Relaxed structures: BaYPt2P2

One point defect at a time was put into BaYPt2P2: Y vacancy; Ba vacancy; P interstitial. The perfect cell has 24 atoms. Its lattice was held, and the atoms relaxed.

BaYPt2P2 (P-3m1), relaxed in r2SCAN:
{"group": "P-3m1", "cell": {"a": 4.147, "c": 8.682}, "sites": [["Ba", "1a", 0, 0, 0], ["P", "2d", "1/3", "2/3", 0.7235], ["Pt", "2d", "1/3", "2/3", 0.2828], ["Y", "1b", 0, 0, 0.5]]}

BaYPt2P2 (P-3m1), relaxed in PBEsol:
{"group": "P-3m1", "cell": {"a": 4.115, "c": 8.566}, "sites": [["Ba", "1a", 0, 0, 0], ["P", "2d", "1/3", "2/3", 0.7217], ["Pt", "2d", "1/3", "2/3", 0.2805], ["Y", "1b", 0, 0, 0.5]]}

A neutral Y vacancy in BaYPt2P2 (P-3m1), 24-atom cell, relaxed in r2SCAN:
{"group": "P-3m1", "cell": {"a": 8.294, "c": 8.682}, "sites": [["Ba", "1a", 0, 0, 0], ["Ba", "3e", 0, 0.5, 0], ["P", "2d", "1/3", "2/3", 0.2723], ["P", "6i", 0.1675, 0.335, 0.7235], ["Pt", "2d", "1/3", "2/3", 0.7193], ["Pt", "6i", 0.1652, 0.3304, 0.285], ["Y", "3f", 0, 0.5, 0.5]]}

A neutral Y vacancy in BaYPt2P2 (P-3m1), 24-atom cell, relaxed in PBEsol:
{"group": "P-3m1", "cell": {"a": 8.23, "c": 8.566}, "sites": [["Ba", "1a", 0, 0, 0], ["Ba", "3e", 0, 0.5, 0], ["P", "2d", "1/3", "2/3", 0.2727], ["P", "6i", 0.1669, 0.3338, 0.7219], ["Pt", "2d", "1/3", "2/3", 0.7202], ["Pt", "6i", 0.1654, 0.3308, 0.2844], ["Y", "3f", 0, 0.5, 0.5]]}

A neutral Ba vacancy in BaYPt2P2 (P-3m1), 24-atom cell, relaxed in r2SCAN:
{"group": "P-3m1", "cell": {"a": 8.294, "c": 8.682}, "sites": [["Ba", "3e", 0, 0.5, 0], ["P", "2d", "1/3", "2/3", 0.2767], ["P", "6i", 0.1662, 0.3324, 0.723], ["Pt", "2d", "1/3", "2/3", 0.7163], ["Pt", "6i", 0.1658, 0.3316, 0.2816], ["Y", "1b", 0, 0, 0.5], ["Y", "3f", 0, 0.5, 0.5]]}

A neutral Ba vacancy in BaYPt2P2 (P-3m1), 24-atom cell, relaxed in PBEsol:
{"group": "P-3m1", "cell": {"a": 8.23, "c": 8.566}, "sites": [["Ba", "3e", 0, 0.5, 0], ["P", "2d", "1/3", "2/3", 0.2784], ["P", "6i", 0.166, 0.3321, 0.7221], ["Pt", "2d", "1/3", "2/3", 0.7178], ["Pt", "6i", 0.166, 0.332, 0.2805], ["Y", "1b", 0, 0, 0.5], ["Y", "3f", 0, 0.5, 0.5]]}

A neutral P interstitial in BaYPt2P2 (P-3m1), 24-atom cell, relaxed in r2SCAN:
25
Lattice="8.2937 0 0 -4.1469 7.1826 0 0 0 8.682" pbc="T T T"
Ba 2.029 3.643 0.032
Ba -2.118 3.695 0.097
Ba 4.188 0.076 0.207
Ba 8.164 0.076 0.207
P -0.022 4.79 2.295
P 4.08 4.79 2.295
P 6.176 1.155 2.442
P 2.029 1.197 2.476
Pt 0 2.423 2.473
Pt 4.058 2.423 2.473
Pt 2.029 5.968 2.58
Pt -2.118 5.952 2.69
Y 6.176 3.16 4.285
Y 4.163 0.153 4.411
Y 8.189 0.153 4.411
Y 2.029 3.667 4.376
P -2.118 5.583 5.02
Pt -0.105 4.922 6.202
Pt 4.164 4.922 6.202
P -0.076 2.512 6.323
P 4.134 2.512 6.323
Pt 6.176 1.196 6.388
Pt 2.029 1.452 6.436
P 2.029 6.003 6.397
P -2.118 6.408 6.982

A neutral P interstitial in BaYPt2P2 (P-3m1), 24-atom cell, relaxed in PBEsol:
25
Lattice="8.2302 0 0 -4.1151 7.1276 0 0 0 8.5662" pbc="T T T"
Ba 2.014 3.615 0.013
Ba 6.129 3.624 0.107
Ba 4.185 0.078 0.197
Ba 8.073 0.078 0.197
P -0.023 4.76 2.263
P 4.05 4.76 2.263
P 2.014 1.191 2.413
P 6.129 1.162 2.437
Pt -0.002 2.409 2.428
Pt 4.03 2.409 2.428
Pt 2.014 5.927 2.544
Pt -2.101 5.916 2.582
Y 6.129 3.171 4.251
Y 2.014 3.623 4.328
Y 4.137 0.165 4.357
Y 8.121 0.165 4.357
P -2.101 5.616 4.919
Pt -0.132 4.886 6.141
Pt 4.159 4.886 6.141
P -0.068 2.489 6.226
P 4.095 2.489 6.226
Pt 6.129 1.188 6.32
P 2.014 5.947 6.271
Pt 2.014 1.391 6.375
P -2.101 6.283 6.986
